Relaxed point defects in Nb5C2 (C2/c)

Each is one defect in a periodic cell, named by the atoms that it adds and removes. Nearby atoms may have rearranged, and its site needn't be the most stable one. Unless it was free, the lattice is the bulk crystal's, which may come from another functional.

O in place of one C atom (C23Nb60O), relaxed in r2SCAN:
84
Lattice="3.4342 0 -10.9023 8.6593 -8.2162 -5.4635 -8.6593 -8.2162 5.4635" pbc="T T T"
Nb 6.81 -10.439 -12.796
Nb 6.81 -4.961 -12.793
C 8.787 -9.594 -12.486
C 5.882 -12.329 -12.065
C 5.876 -6.854 -12.059
Nb 7.855 -7.703 -11.746
Nb 5.002 -14.174 -11.323
Nb 4.98 -8.737 -11.348
Nb 4.996 -3.258 -11.337
Nb 5.955 -11.463 -10.068
Nb 5.954 -5.996 -10.071
C 7.93 -6.836 -9.752
Nb 3.007 -15.87 -9.56
Nb 3.008 -4.918 -9.55
Nb 3.007 -10.398 -9.531
C 5.026 -9.569 -9.332
C 5.025 -4.109 -9.327
Nb 7.001 -8.729 -9.015
Nb 4.161 -13.161 -8.611
Nb 4.122 -7.688 -8.622
Nb 4.141 -2.215 -8.625
Nb 1.026 -14.223 -7.714
Nb 1.02 -8.734 -7.732
Nb 1.026 -3.266 -7.732
Nb 5.099 -10.435 -7.344
Nb -1.853 -7.684 -7.324
Nb 5.104 -4.964 -7.34
C 0.128 -12.333 -7.018
C 7.076 -9.594 -7.03
C 0.131 -6.85 -7.016
Nb 2.148 -11.516 -6.824
Nb 2.151 -6.029 -6.804
Nb 2.143 -0.563 -6.823
C 4.167 -12.326 -6.618
C -2.772 -9.586 -6.583
C 4.171 -6.852 -6.604
Nb -0.798 -10.436 -6.285
Nb 6.15 -7.701 -6.288
Nb -0.795 -4.954 -6.291
Nb 3.29 -14.217 -5.889
Nb 3.276 -8.737 -5.897
Nb 3.282 -3.255 -5.89
Nb 0.161 -13.17 -5.005
Nb 0.155 -7.684 -5
Nb 0.162 -2.218 -5.006
Nb 4.239 -11.468 -4.625
Nb -2.699 -8.737 -4.607
Nb 4.25 -5.993 -4.612
C -0.738 -9.579 -4.296
C 6.227 -6.839 -4.298
C -0.724 -4.097 -4.294
Nb 1.29 -15.876 -4.098
Nb 1.286 -10.393 -4.089
Nb 1.299 -4.92 -4.094
C 3.305 -9.578 -3.884
O -3.618 -6.852 -3.863
C 3.31 -4.098 -3.878
Nb -1.66 -11.472 -3.555
Nb 5.283 -8.732 -3.572
Nb -1.641 -5.962 -3.581
Nb 2.415 -13.166 -3.177
Nb 2.419 -7.688 -3.175
Nb 2.417 -2.209 -3.159
Nb -0.669 -14.224 -2.261
Nb -0.711 -8.739 -2.287
Nb -0.685 -3.261 -2.274
Nb -3.582 -7.733 -1.868
C -1.584 -12.342 -1.561
C -1.606 -6.852 -1.597
Nb 0.428 -11.512 -1.367
Nb 0.415 -6.037 -1.382
Nb 0.431 -0.553 -1.346
C -4.489 -9.592 -1.142
Nb -2.517 -10.445 -0.824
Nb -2.519 -4.965 -0.842
Nb -1.575 -7.698 0.416
Nb -1.531 -13.16 0.467
Nb -1.55 -2.211 0.451
Nb -4.424 -8.732 0.852
C -2.445 -9.579 1.162
C -2.445 -4.098 1.153
C -5.35 -6.838 1.584
Nb -3.377 -11.47 1.896
Nb -3.372 -5.99 1.894

As in place of one C atom (AsC23Nb60), relaxed in r2SCAN:
84
Lattice="3.4342 0 -10.9023 8.6593 -8.2162 -5.4635 -8.6593 -8.2162 5.4635" pbc="T T T"
Nb 6.816 -10.438 -12.776
Nb 6.817 -4.968 -12.795
C 8.802 -9.597 -12.477
C 5.895 -12.317 -12.066
C 5.898 -6.868 -12.071
Nb 7.857 -7.707 -11.758
Nb 4.917 -14.214 -11.746
Nb 4.977 -3.281 -11.363
Nb 5.011 -8.752 -11.341
Nb 5.93 -11.507 -10.051
Nb 5.945 -5.996 -10.08
C 7.925 -6.866 -9.794
Nb 2.812 -16.036 -9.475
Nb 3.026 -10.368 -9.544
Nb 3.012 -4.926 -9.52
C 5.036 -9.586 -9.33
C 5.018 -4.097 -9.346
Nb 7.002 -8.743 -9.035
Nb 4.149 -7.687 -8.613
Nb 4.148 -2.206 -8.62
Nb 3.742 -12.907 -8.539
Nb 1.024 -14.22 -7.731
Nb 1.028 -8.75 -7.722
Nb 1.031 -3.265 -7.727
Nb -1.819 -7.711 -7.354
Nb 5.069 -4.964 -7.353
Nb 5.098 -10.424 -7.328
C 0.145 -12.344 -6.999
C 7.073 -9.588 -7.036
C 0.142 -6.847 -7.039
Nb 2.146 -6.028 -6.816
Nb 2.149 -0.555 -6.802
Nb 2.131 -11.482 -6.692
C -2.769 -9.602 -6.609
C 4.151 -6.86 -6.606
C 4.165 -12.315 -6.544
Nb -0.792 -10.462 -6.292
Nb 6.127 -7.719 -6.31
Nb -0.793 -4.964 -6.293
Nb 3.287 -14.232 -5.884
Nb 3.268 -8.737 -5.878
Nb 3.293 -3.269 -5.889
Nb 0.151 -13.189 -5.003
Nb 0.173 -7.724 -5.046
Nb 0.164 -2.205 -4.989
Nb 4.26 -11.455 -4.581
Nb -2.639 -8.823 -4.63
Nb 4.21 -6.004 -4.618
C -0.697 -9.596 -4.295
C 6.157 -6.845 -4.307
C -0.715 -4.088 -4.311
Nb 1.286 -15.863 -4.054
Nb 1.292 -10.407 -4.069
Nb 1.325 -4.888 -4.094
As -3.691 -6.626 -3.954
C 3.296 -9.574 -3.861
C 3.339 -4.086 -3.872
Nb -1.669 -11.481 -3.58
Nb 5.257 -8.741 -3.566
Nb -1.384 -5.973 -3.458
Nb 2.44 -13.151 -3.212
Nb 2.388 -7.681 -3.182
Nb 2.432 -2.213 -3.172
Nb -0.792 -14.198 -2.367
Nb -0.679 -8.757 -2.258
Nb -0.697 -3.233 -2.289
Nb -3.52 -7.727 -1.736
C -1.602 -12.304 -1.611
C -1.544 -6.867 -1.508
Nb 0.422 -11.507 -1.379
Nb 0.436 -0.56 -1.367
Nb 0.467 -6.022 -1.298
C -4.487 -9.612 -1.134
Nb -2.505 -10.451 -0.818
Nb -2.512 -4.952 -0.831
Nb -1.66 -13.217 0.339
Nb -1.541 -2.229 0.439
Nb -1.524 -7.703 0.48
Nb -4.41 -8.755 0.859
C -2.44 -9.591 1.174
C -2.428 -4.112 1.152
C -5.331 -6.844 1.564
Nb -3.324 -11.499 1.906
Nb -3.354 -6.005 1.882

Cl in place of one C atom (C23ClNb60), relaxed in r2SCAN:
84
Lattice="3.4342 0 -10.9023 8.6593 -8.2162 -5.4635 -8.6593 -8.2162 5.4635" pbc="T T T"
Nb 6.817 -10.432 -12.79
Nb 6.81 -4.968 -12.793
C 8.797 -9.59 -12.485
C 5.898 -12.292 -12.072
C 5.885 -6.862 -12.063
Nb 7.858 -7.701 -11.752
Nb 4.949 -14.165 -11.558
Nb 4.98 -3.277 -11.351
Nb 4.99 -8.74 -11.343
Nb 5.948 -11.473 -10.059
Nb 5.947 -5.999 -10.073
C 7.928 -6.849 -9.776
Nb 2.848 -15.98 -9.499
Nb 3.019 -10.399 -9.528
Nb 3.009 -4.922 -9.534
C 5.028 -9.572 -9.329
C 5.023 -4.111 -9.335
Nb 7 -8.731 -9.026
Nb 4.015 -13.036 -8.587
Nb 4.129 -7.687 -8.618
Nb 4.157 -2.226 -8.612
Nb 1.013 -14.211 -7.732
Nb 1.02 -8.741 -7.728
Nb 1.025 -3.261 -7.733
Nb 5.1 -10.421 -7.332
Nb -1.837 -7.696 -7.337
Nb 5.088 -4.964 -7.342
C 0.135 -12.337 -7.02
C 7.073 -9.585 -7.029
C 0.133 -6.847 -7.027
Nb 2.139 -11.495 -6.779
Nb 2.144 -6.025 -6.815
Nb 2.146 -0.554 -6.823
C 4.163 -12.316 -6.575
C -2.769 -9.607 -6.614
C 4.151 -6.855 -6.606
Nb -0.789 -10.456 -6.299
Nb 6.128 -7.706 -6.308
Nb -0.793 -4.955 -6.293
Nb 3.274 -14.219 -5.884
Nb 3.262 -8.739 -5.893
Nb 3.28 -3.264 -5.892
Nb 0.159 -13.179 -5.01
Nb 0.161 -7.704 -5.024
Nb 0.168 -2.204 -4.996
Nb 4.245 -11.463 -4.606
Nb -2.641 -8.829 -4.64
Nb 4.213 -6.003 -4.616
C -0.7 -9.603 -4.297
C 6.166 -6.836 -4.311
C -0.713 -4.077 -4.31
Nb 1.285 -15.869 -4.068
Nb 1.292 -10.413 -4.086
Nb 1.303 -4.913 -4.091
C 3.294 -9.577 -3.878
Cl -3.668 -6.818 -3.923
C 3.314 -4.1 -3.877
Nb -1.662 -11.486 -3.567
Nb 5.26 -8.735 -3.575
Nb -1.508 -5.942 -3.516
Nb 2.423 -13.158 -3.182
Nb 2.4 -7.692 -3.173
Nb 2.425 -2.219 -3.169
Nb -0.733 -14.2 -2.323
Nb -0.693 -8.751 -2.272
Nb -0.692 -3.237 -2.284
Nb -3.541 -7.743 -1.737
C -1.593 -12.324 -1.577
C -1.571 -6.856 -1.551
Nb 0.421 -11.495 -1.365
Nb 0.43 -0.559 -1.359
Nb 0.438 -6.027 -1.346
C -4.495 -9.615 -1.13
Nb -2.507 -10.453 -0.816
Nb -2.518 -4.949 -0.835
Nb -1.593 -13.189 0.415
Nb -1.543 -7.703 0.455
Nb -1.537 -2.219 0.451
Nb -4.42 -8.745 0.857
C -2.44 -9.586 1.171
C -2.439 -4.102 1.154
C -5.343 -6.841 1.578
Nb -3.365 -11.482 1.89
Nb -3.366 -5.998 1.888

P in place of one C atom (C23Nb60P), relaxed in r2SCAN:
84
Lattice="3.4342 0 -10.9023 8.6593 -8.2162 -5.4635 -8.6593 -8.2162 5.4635" pbc="T T T"
Nb 6.816 -10.435 -12.784
Nb 6.815 -4.966 -12.795
C 8.798 -9.592 -12.479
C 5.897 -12.306 -12.062
C 5.892 -6.861 -12.064
Nb 7.857 -7.701 -11.753
Nb 4.941 -14.205 -11.63
Nb 4.977 -3.278 -11.358
Nb 5.004 -8.745 -11.339
Nb 5.941 -11.488 -10.053
Nb 5.947 -5.995 -10.074
C 7.929 -6.855 -9.784
Nb 2.833 -16.007 -9.471
Nb 3.022 -10.389 -9.535
Nb 3.01 -4.924 -9.524
C 5.031 -9.579 -9.328
C 5.022 -4.099 -9.34
Nb 7.003 -8.735 -9.028
Nb 3.913 -13.005 -8.581
Nb 4.142 -7.689 -8.613
Nb 4.15 -2.216 -8.613
Nb 1.015 -14.211 -7.737
Nb 1.025 -8.745 -7.727
Nb 1.025 -3.258 -7.734
Nb 5.102 -10.424 -7.33
Nb -1.822 -7.707 -7.345
Nb 5.08 -4.961 -7.345
C 0.142 -12.336 -7.016
C 7.076 -9.585 -7.033
C 0.14 -6.846 -7.032
Nb 2.146 -6.027 -6.819
Nb 2.146 -0.551 -6.802
Nb 2.141 -11.49 -6.75
C 4.165 -12.323 -6.563
C -2.77 -9.602 -6.613
C 4.151 -6.858 -6.606
Nb -0.789 -10.457 -6.294
Nb 6.128 -7.71 -6.308
Nb -0.793 -4.959 -6.29
Nb 3.271 -14.225 -5.885
Nb 3.266 -8.742 -5.887
Nb 3.281 -3.267 -5.894
Nb 0.159 -13.182 -5.011
Nb 0.172 -7.711 -5.031
Nb 0.161 -2.205 -4.994
Nb 4.25 -11.462 -4.596
Nb -2.637 -8.82 -4.63
Nb 4.208 -6.002 -4.618
C -0.69 -9.596 -4.295
C 6.159 -6.837 -4.311
C -0.719 -4.088 -4.31
Nb 1.285 -15.867 -4.054
Nb 1.295 -10.413 -4.08
Nb 1.304 -4.904 -4.086
C 3.298 -9.576 -3.872
P -3.693 -6.757 -3.946
C 3.319 -4.093 -3.877
Nb -1.661 -11.483 -3.571
Nb 5.261 -8.736 -3.569
Nb -1.492 -5.972 -3.496
Nb 2.428 -13.158 -3.186
Nb 2.399 -7.69 -3.171
Nb 2.423 -2.214 -3.172
Nb -0.761 -14.195 -2.344
Nb -0.679 -8.753 -2.263
Nb -0.697 -3.235 -2.29
Nb -3.532 -7.712 -1.757
C -1.596 -12.311 -1.593
C -1.554 -6.861 -1.531
Nb 0.424 -11.502 -1.363
Nb 0.433 -0.552 -1.354
Nb 0.454 -6.023 -1.327
C -4.493 -9.608 -1.136
Nb -2.506 -10.445 -0.822
Nb -2.514 -4.95 -0.835
Nb -1.625 -13.204 0.375
Nb -1.541 -2.225 0.442
Nb -1.529 -7.698 0.471
Nb -4.413 -8.745 0.854
C -2.439 -9.585 1.167
C -2.435 -4.108 1.152
C -5.34 -6.841 1.575
Nb -3.353 -11.486 1.893
Nb -3.363 -6 1.885

F in place of one C atom (C23FNb60), relaxed in r2SCAN:
84
Lattice="3.4342 0 -10.9023 8.6593 -8.2162 -5.4635 -8.6593 -8.2162 5.4635" pbc="T T T"
Nb 6.81 -10.435 -12.795
Nb 6.81 -4.965 -12.792
C 8.789 -9.593 -12.49
C 5.888 -12.315 -12.067
C 5.875 -6.857 -12.064
Nb 7.855 -7.703 -11.749
Nb 4.975 -14.138 -11.382
Nb 4.975 -8.735 -11.347
Nb 4.992 -3.265 -11.338
Nb 5.959 -11.459 -10.065
Nb 5.951 -5.999 -10.074
C 7.929 -6.839 -9.759
Nb 2.949 -15.911 -9.564
Nb 3.008 -4.92 -9.555
Nb 3.013 -10.398 -9.523
C 5.028 -9.562 -9.33
C 5.023 -4.112 -9.327
Nb 7.001 -8.725 -9.014
Nb 4.118 -13.079 -8.61
Nb 4.115 -7.682 -8.626
Nb 4.149 -2.215 -8.622
Nb 1.025 -14.222 -7.715
Nb 1.02 -8.733 -7.731
Nb 1.024 -3.266 -7.737
Nb 5.1 -10.425 -7.337
Nb -1.85 -7.677 -7.317
Nb 5.104 -4.967 -7.343
C 0.133 -12.337 -7.02
C 7.078 -9.587 -7.028
C 0.135 -6.844 -7.017
Nb 2.146 -11.508 -6.814
Nb 2.152 -6.022 -6.805
Nb 2.138 -0.564 -6.827
C 4.164 -12.322 -6.605
C -2.766 -9.588 -6.583
C 4.165 -6.853 -6.607
Nb -0.79 -10.446 -6.292
Nb 6.145 -7.703 -6.293
Nb -0.784 -4.948 -6.296
Nb 3.286 -14.218 -5.883
Nb 3.272 -8.735 -5.895
Nb 3.278 -3.26 -5.888
Nb 0.164 -13.174 -5.01
Nb 0.156 -7.69 -5.011
Nb 0.172 -2.21 -5.003
Nb 4.24 -11.468 -4.62
Nb -2.668 -8.793 -4.618
Nb 4.244 -5.997 -4.612
C -0.723 -9.592 -4.299
C 6.214 -6.84 -4.298
C -0.707 -4.074 -4.303
Nb 1.288 -15.877 -4.092
Nb 1.288 -10.402 -4.091
Nb 1.309 -4.916 -4.091
C 3.301 -9.579 -3.884
F -3.606 -6.87 -3.861
C 3.315 -4.1 -3.876
Nb -1.659 -11.482 -3.559
Nb 5.275 -8.733 -3.577
Nb -1.556 -5.919 -3.57
Nb 2.414 -13.166 -3.174
Nb 2.414 -7.689 -3.177
Nb 2.424 -2.213 -3.148
Nb -0.676 -14.217 -2.276
Nb -0.716 -8.741 -2.29
Nb -0.68 -3.246 -2.271
Nb -3.589 -7.768 -1.788
C -1.586 -12.338 -1.564
C -1.617 -6.853 -1.611
Nb 0.422 -11.505 -1.361
Nb 0.411 -6.035 -1.377
Nb 0.435 -0.547 -1.337
C -4.498 -9.612 -1.129
Nb -2.523 -4.963 -0.855
Nb -2.514 -10.454 -0.815
Nb -1.577 -7.706 0.405
Nb -1.541 -13.173 0.453
Nb -1.545 -2.212 0.454
Nb -4.429 -8.742 0.863
C -2.442 -4.103 1.147
C -2.443 -9.582 1.169
C -5.35 -6.841 1.588
Nb -3.372 -11.476 1.894
Nb -3.368 -5.994 1.89

N in place of one C atom (C23NNb60), relaxed in r2SCAN:
84
Lattice="3.4342 0 -10.9023 8.6593 -8.2162 -5.4635 -8.6593 -8.2162 5.4635" pbc="T T T"
Nb 6.81 -10.44 -12.797
Nb 6.81 -4.962 -12.795
C 8.786 -9.595 -12.486
C 5.878 -12.334 -12.062
C 5.877 -6.855 -12.058
Nb 7.855 -7.702 -11.746
Nb 5.002 -14.201 -11.314
Nb 4.983 -8.74 -11.348
Nb 4.992 -3.261 -11.342
Nb 5.953 -11.467 -10.07
Nb 5.953 -5.995 -10.07
C 7.928 -6.837 -9.754
Nb 3.022 -15.863 -9.554
Nb 3.003 -10.398 -9.538
Nb 3.005 -4.918 -9.545
C 5.023 -9.574 -9.333
C 5.023 -4.105 -9.33
Nb 6.998 -8.732 -9.019
Nb 4.157 -13.182 -8.617
Nb 4.126 -7.692 -8.622
Nb 4.134 -2.216 -8.624
Nb 1.023 -14.222 -7.724
Nb 1.018 -8.739 -7.733
Nb 1.022 -3.266 -7.731
Nb 5.095 -10.44 -7.346
Nb -1.855 -7.693 -7.329
Nb 5.099 -4.964 -7.342
C 0.126 -12.334 -7.02
C 7.071 -9.596 -7.033
C 0.127 -6.856 -7.018
Nb 2.146 -11.517 -6.822
Nb 2.146 -6.034 -6.809
Nb 2.145 -0.562 -6.821
C 4.165 -12.33 -6.616
C -2.778 -9.591 -6.589
C 4.167 -6.854 -6.605
Nb -0.804 -10.436 -6.283
Nb 6.144 -7.701 -6.292
Nb -0.803 -4.96 -6.286
Nb 3.282 -14.218 -5.895
Nb 3.273 -8.74 -5.897
Nb 3.277 -3.26 -5.894
Nb 0.159 -13.168 -5.005
Nb 0.155 -7.686 -5.001
Nb 0.159 -2.218 -5.008
Nb 4.236 -11.47 -4.624
Nb -2.713 -8.723 -4.606
Nb 4.244 -5.993 -4.616
C -0.74 -9.577 -4.296
C 6.223 -6.841 -4.304
C -0.731 -4.103 -4.294
Nb 1.288 -15.876 -4.097
Nb 1.284 -10.393 -4.089
Nb 1.29 -4.922 -4.093
C 3.304 -9.578 -3.883
N -3.628 -6.848 -3.864
C 3.305 -4.1 -3.881
Nb -1.663 -11.47 -3.556
Nb 5.282 -8.733 -3.571
Nb -1.674 -5.986 -3.573
Nb 2.413 -13.168 -3.175
Nb 2.416 -7.691 -3.172
Nb 2.413 -2.212 -3.166
Nb -0.68 -14.225 -2.267
Nb -0.706 -8.741 -2.286
Nb -0.693 -3.267 -2.279
Nb -3.574 -7.711 -1.895
C -1.586 -12.34 -1.564
C -1.599 -6.854 -1.583
Nb 0.429 -11.514 -1.367
Nb 0.42 -6.038 -1.375
Nb 0.427 -0.558 -1.356
C -4.491 -9.59 -1.145
Nb -2.52 -10.441 -0.831
Nb -2.52 -4.965 -0.834
Nb -1.568 -7.695 0.43
Nb -1.555 -2.212 0.448
Nb -1.54 -13.162 0.46
Nb -4.424 -8.731 0.846
C -2.448 -9.578 1.158
C -2.448 -4.099 1.155
C -5.354 -6.839 1.582
Nb -3.38 -11.47 1.894
Nb -3.378 -5.991 1.895

H in place of one C atom (C23HNb60), relaxed in r2SCAN:
84
Lattice="3.4342 0 -10.9023 8.6593 -8.2162 -5.4635 -8.6593 -8.2162 5.4635" pbc="T T T"
Nb 6.811 -10.442 -12.791
Nb 6.813 -4.96 -12.797
C 8.783 -9.597 -12.486
C 5.875 -6.851 -12.063
C 5.88 -12.352 -12.038
Nb 7.853 -7.703 -11.746
Nb 4.983 -8.732 -11.343
Nb 4.992 -3.267 -11.344
Nb 4.981 -14.185 -11.246
Nb 5.969 -11.449 -10.066
Nb 5.955 -5.994 -10.075
C 7.929 -6.831 -9.751
Nb 3.025 -15.862 -9.557
Nb 3.003 -4.926 -9.558
Nb 3.011 -10.381 -9.539
C 5.032 -9.562 -9.324
C 5.025 -4.102 -9.331
Nb 7.005 -8.719 -9.006
Nb 4.114 -13.083 -8.638
Nb 4.124 -7.68 -8.624
Nb 4.125 -2.217 -8.625
Nb 1.018 -14.221 -7.713
Nb 1.03 -8.734 -7.744
Nb 1.017 -3.268 -7.744
Nb 5.107 -4.969 -7.351
Nb 5.101 -10.428 -7.336
Nb -1.842 -7.68 -7.319
C 0.133 -12.33 -7.024
C 7.081 -9.592 -7.026
C 0.138 -6.847 -7.021
Nb 2.146 -11.507 -6.819
Nb 2.157 -6.03 -6.807
Nb 2.127 -0.572 -6.808
C 4.157 -12.333 -6.608
C -2.768 -9.576 -6.581
C 4.178 -6.856 -6.606
Nb -0.79 -10.441 -6.287
Nb 6.163 -7.699 -6.275
Nb -0.782 -4.954 -6.286
Nb 3.275 -14.22 -5.887
Nb 3.285 -8.736 -5.888
Nb 3.277 -3.261 -5.9
Nb 0.169 -13.173 -5.014
Nb 0.173 -7.69 -5.015
Nb 0.162 -2.213 -5.001
Nb 4.235 -11.476 -4.617
Nb -2.68 -8.784 -4.597
Nb 4.25 -5.99 -4.616
C -0.715 -9.581 -4.3
C 6.234 -6.838 -4.285
C -0.715 -4.091 -4.292
Nb 1.288 -15.875 -4.103
Nb 1.295 -10.4 -4.087
Nb 1.306 -4.915 -4.091
C 3.309 -9.582 -3.879
C 3.314 -4.092 -3.882
H -3.625 -6.884 -3.844
Nb -1.648 -11.482 -3.556
Nb 5.286 -8.73 -3.572
Nb -1.619 -5.957 -3.59
Nb 2.4 -13.171 -3.154
Nb 2.422 -7.689 -3.175
Nb 2.418 -2.205 -3.154
Nb -0.651 -14.231 -2.255
Nb -0.704 -8.74 -2.293
Nb -0.69 -3.26 -2.272
Nb -3.611 -7.735 -1.884
C -1.581 -12.336 -1.571
C -1.623 -6.858 -1.617
Nb 0.41 -6.036 -1.382
Nb 0.43 -11.514 -1.34
Nb 0.439 -0.552 -1.333
C -4.501 -9.588 -1.148
Nb -2.535 -4.973 -0.863
Nb -2.523 -10.438 -0.839
Nb -1.562 -13.163 0.439
Nb -1.579 -7.691 0.396
Nb -1.558 -2.219 0.45
Nb -4.424 -8.732 0.848
C -2.446 -9.576 1.145
C -2.447 -4.111 1.141
C -5.356 -6.838 1.589
Nb -3.378 -11.465 1.893
Nb -3.375 -5.996 1.891

S in place of one C atom (C23Nb60S), relaxed in r2SCAN:
84
Lattice="3.4342 0 -10.9023 8.6593 -8.2162 -5.4635 -8.6593 -8.2162 5.4635" pbc="T T T"
Nb 6.816 -10.433 -12.788
Nb 6.812 -4.967 -12.794
C 8.797 -9.59 -12.482
C 5.897 -12.299 -12.067
C 5.888 -6.861 -12.063
Nb 7.858 -7.7 -11.751
Nb 4.951 -14.189 -11.577
Nb 4.979 -3.278 -11.354
Nb 4.997 -8.741 -11.341
Nb 5.947 -11.476 -10.057
Nb 5.948 -5.997 -10.073
C 7.929 -6.85 -9.778
Nb 2.847 -15.985 -9.485
Nb 3.019 -10.397 -9.532
Nb 3.009 -4.923 -9.529
C 5.028 -9.575 -9.328
C 5.024 -4.106 -9.337
Nb 7.001 -8.732 -9.026
Nb 3.989 -13.04 -8.587
Nb 4.135 -7.689 -8.615
Nb 4.153 -2.225 -8.612
Nb 1.013 -14.21 -7.735
Nb 1.022 -8.743 -7.728
Nb 1.025 -3.259 -7.733
Nb 5.101 -10.423 -7.332
Nb -1.831 -7.702 -7.342
Nb 5.085 -4.962 -7.342
C 0.137 -12.335 -7.019
C 7.073 -9.585 -7.03
C 0.135 -6.847 -7.029
Nb 2.14 -11.494 -6.771
Nb 2.145 -6.026 -6.817
Nb 2.147 -0.553 -6.814
C 4.164 -12.319 -6.572
C -2.771 -9.606 -6.615
C 4.152 -6.856 -6.606
Nb -0.79 -10.456 -6.296
Nb 6.128 -7.707 -6.307
Nb -0.794 -4.956 -6.292
Nb 3.272 -14.221 -5.886
Nb 3.264 -8.74 -5.891
Nb 3.28 -3.265 -5.894
Nb 0.159 -13.179 -5.01
Nb 0.165 -7.706 -5.025
Nb 0.164 -2.205 -4.995
Nb 4.247 -11.463 -4.603
Nb -2.643 -8.82 -4.637
Nb 4.211 -6.001 -4.617
C -0.697 -9.599 -4.296
C 6.162 -6.835 -4.312
C -0.718 -4.084 -4.31
Nb 1.286 -15.868 -4.062
Nb 1.293 -10.412 -4.085
Nb 1.301 -4.91 -4.089
C 3.297 -9.576 -3.876
S -3.679 -6.803 -3.933
C 3.314 -4.097 -3.878
Nb -1.661 -11.484 -3.567
Nb 5.261 -8.735 -3.572
Nb -1.518 -5.96 -3.511
Nb 2.426 -13.158 -3.182
Nb 2.401 -7.692 -3.171
Nb 2.423 -2.217 -3.173
Nb -0.743 -14.198 -2.328
Nb -0.686 -8.752 -2.268
Nb -0.695 -3.238 -2.287
Nb -3.536 -7.724 -1.755
C -1.593 -12.319 -1.581
C -1.563 -6.857 -1.542
Nb 0.423 -11.499 -1.363
Nb 0.431 -0.559 -1.362
Nb 0.445 -6.027 -1.34
C -4.493 -9.609 -1.133
Nb -2.507 -10.448 -0.82
Nb -2.516 -4.949 -0.833
Nb -1.604 -13.193 0.403
Nb -1.538 -2.22 0.448
Nb -1.537 -7.7 0.463
Nb -4.417 -8.743 0.854
C -2.44 -9.585 1.168
C -2.438 -4.103 1.154
C -5.342 -6.84 1.576
Nb -3.363 -11.482 1.89
Nb -3.366 -5.998 1.887

B in place of one C atom (BC23Nb60), relaxed in r2SCAN:
84
Lattice="3.4342 0 -10.9023 8.6593 -8.2162 -5.4635 -8.6593 -8.2162 5.4635" pbc="T T T"
Nb 6.817 -10.438 -12.789
Nb 6.818 -4.96 -12.795
C 8.793 -9.591 -12.482
C 5.89 -6.855 -12.057
C 5.89 -12.33 -12.049
Nb 7.861 -7.698 -11.746
Nb 4.966 -14.231 -11.434
Nb 5.001 -8.742 -11.34
Nb 4.989 -3.266 -11.349
Nb 5.956 -11.477 -10.065
Nb 5.956 -5.99 -10.07
C 7.933 -6.841 -9.767
Nb 2.959 -15.904 -9.511
Nb 3.014 -10.392 -9.536
Nb 3.008 -4.919 -9.534
C 5.029 -9.578 -9.327
C 5.025 -4.092 -9.333
Nb 7.003 -8.73 -9.02
Nb 4.067 -13.117 -8.623
Nb 4.14 -7.688 -8.618
Nb 4.134 -2.205 -8.619
Nb 1.017 -14.212 -7.74
Nb 1.027 -8.742 -7.732
Nb 1.019 -3.259 -7.738
Nb 5.101 -10.436 -7.339
Nb -1.828 -7.705 -7.334
Nb 5.093 -4.959 -7.346
C 0.137 -12.33 -7.021
C 7.076 -9.589 -7.032
C 0.139 -6.848 -7.027
Nb 2.149 -11.506 -6.796
Nb 2.153 -6.033 -6.818
Nb 2.146 -0.554 -6.803
C 4.164 -12.338 -6.593
C -2.772 -9.591 -6.594
C 4.164 -6.857 -6.606
Nb -0.795 -10.443 -6.284
Nb 6.139 -7.701 -6.298
Nb -0.792 -4.96 -6.281
Nb 3.263 -14.224 -5.895
Nb 3.273 -8.743 -5.891
Nb 3.271 -3.267 -5.896
Nb 0.168 -13.169 -5.009
Nb 0.177 -7.697 -5.018
Nb 0.165 -2.208 -5.001
Nb 4.242 -11.471 -4.612
Nb -2.676 -8.757 -4.603
Nb 4.229 -5.993 -4.62
C -0.707 -9.578 -4.294
C 6.198 -6.836 -4.31
C -0.723 -4.094 -4.299
Nb 1.289 -15.869 -4.069
Nb 1.296 -10.402 -4.083
Nb 1.295 -4.911 -4.079
C 3.308 -9.577 -3.876
B -3.651 -6.805 -3.889
C 3.311 -4.093 -3.879
Nb -1.656 -11.471 -3.561
Nb 5.279 -8.731 -3.568
Nb -1.605 -5.99 -3.539
Nb 2.42 -13.168 -3.163
Nb 2.414 -7.69 -3.166
Nb 2.418 -2.21 -3.167
Nb -0.72 -14.207 -2.304
Nb -0.683 -8.742 -2.273
Nb -0.694 -3.252 -2.282
Nb -3.555 -7.698 -1.844
C -1.59 -12.319 -1.58
C -1.573 -6.857 -1.56
Nb 0.43 -11.511 -1.353
Nb 0.438 -0.55 -1.351
Nb 0.442 -6.029 -1.346
C -4.497 -9.598 -1.141
Nb -2.514 -10.437 -0.83
Nb -2.517 -4.959 -0.839
Nb -1.581 -13.18 0.417
Nb -1.553 -2.214 0.444
Nb -1.541 -7.689 0.453
Nb -4.417 -8.733 0.847
C -2.442 -4.104 1.149
C -2.441 -9.576 1.155
C -5.348 -6.837 1.584
Nb -3.371 -11.472 1.893
Nb -3.372 -5.995 1.889
